Relaxed surfaces of Gd6FeSb2 (P-62m)

Miller indices refer to the conventional cell with roughly a = 8.3 Å, c = 4.2 Å. A slab's termination, or an adsorbate's site, needn't be the most stable one. Unless it was free, the lattice is the bulk crystal's, which may come from another functional.

A (11-20) slab (3 Fe, 18 Gd and 6 Sb atoms, net moment 138 μB), relaxed in r2SCAN with the first 9 atoms held:
27
Lattice="4.2459 0 0 0 14.373 0 0 0 26.6394" pbc="T T F"
Gd 2.123 7.187 11.839
Gd 0 4.205 12.092
Gd 0 10.168 12.092
Gd 0 0 13.107
Sb 2.123 2.396 13.813
Fe 0 7.187 13.813
Sb 2.123 11.978 13.813
Gd 2.123 5.477 14.8
Gd 2.123 8.896 14.8
Gd 2.123 0 7.47
Gd 0 2.9 8.127
Gd 0 11.473 8.127
Gd 0 7.187 9.214
Fe 0 0 9.38
Sb 2.123 4.799 9.618
Sb 2.123 9.574 9.618
Gd 2.123 1.68 10.645
Gd 2.123 12.693 10.645
Gd 2.123 0 16.012
Gd 0 2.934 16.303
Gd 0 11.439 16.303
Gd 0 7.187 17.288
Fe 0 0 17.885
Sb 2.123 4.775 17.854
Sb 2.123 9.598 17.854
Gd 2.123 1.768 18.982
Gd 2.123 12.605 18.982

A (10-10) slab (2 Fe, 12 Gd and 4 Sb atoms, net moment 92.7 μB), relaxed in r2SCAN:
18
Lattice="4.2459 0 0 0 8.2983 0 0 0 28.529" pbc="T T F"
Gd 0 5.955 7.992
Sb 2.123 8.219 8.461
Gd 2.123 3.088 8.604
Fe 0 4.019 10.407
Gd 0 0.83 10.672
Gd 2.123 6.085 10.764
Gd 2.123 3.194 12.331
Sb 2.123 0.046 13.092
Gd 0 5.909 13.664
Gd 0 1.76 14.865
Sb 2.123 4.195 15.437
Gd 2.123 7.343 16.198
Gd 2.123 1.936 17.765
Gd 0 4.979 17.857
Fe 0 8.168 18.122
Gd 2.123 7.237 19.925
Sb 2.123 4.07 20.068
Gd 0 1.805 20.537

A (21-30) slab (4 Fe, 24 Gd and 8 Sb atoms, net moment 185.4 μB), relaxed in r2SCAN with the first 12 atoms held:
36
Lattice="4.2459 0 0 0 21.9551 0 0 0 27.0747" pbc="T T F"
Gd 0 20.271 11.533
Sb 2.123 6.273 11.754
Fe 0 1.568 12.66
Gd 0 12.012 13.122
Gd 2.123 3.434 13.306
Gd 0 16.333 13.324
Gd 2.123 9.036 13.438
Sb 2.123 18.819 13.565
Gd 2.123 0.076 13.952
Gd 0 6.157 14.249
Sb 2.123 14.114 14.471
Fe 0 9.409 15.376
Gd 2.123 15.312 7.796
Gd 0 18.263 7.982
Gd 0 12.527 8.965
Sb 2.123 20.248 9.172
Fe 0 15.504 9.686
Gd 2.123 1.174 10.535
Gd 2.123 17.431 10.635
Gd 0 4.137 10.654
Sb 2.123 10.946 10.792
Gd 0 8.55 10.882
Gd 2.123 14.176 11.235
Gd 2.123 11.275 15.948
Gd 0 19.839 15.917
Gd 0 2.244 16.074
Sb 2.123 4.708 16.152
Gd 2.123 16.911 16.169
Gd 2.123 7.831 16.892
Gd 0 14.12 16.965
Sb 2.123 21.949 17.079
Fe 0 17.401 17.982
Gd 0 10.34 18.52
Sb 2.123 12.64 18.827
Gd 2.123 19.275 18.797
Gd 2.123 15.81 19.363

A (0001) slab (3 Fe, 18 Gd and 6 Sb atoms, net moment 141.7 μB), relaxed in r2SCAN with the first 9 atoms held:
27
Lattice="8.2983 0 0 -4.1491 7.1865 0 0 0 25.9948" pbc="T T F"
Gd 6.324 0 11.936
Gd 0.987 1.71 11.936
Sb 4.149 2.396 11.936
Sb 0 4.791 11.936
Gd -3.162 5.477 11.936
Fe 0 0 14.059
Gd 3.442 0 14.059
Gd -1.721 2.981 14.059
Gd 2.428 4.205 14.059
Gd 6.216 0 7.658
Gd 1.041 1.803 7.658
Sb 4.149 2.396 7.729
Sb 0 4.791 7.729
Gd -3.108 5.384 7.658
Fe 0 0 9.623
Gd 3.412 0 9.8
Gd -1.706 2.955 9.8
Gd 2.443 4.232 9.8
Gd 6.287 0 16.166
Gd 1.006 1.742 16.166
Sb 4.149 2.396 16.244
Sb 0 4.791 16.244
Gd -3.144 5.445 16.166
Fe 0 0 18.148
Gd 3.309 0 18.185
Gd -1.654 2.866 18.185
Gd 2.495 4.321 18.185
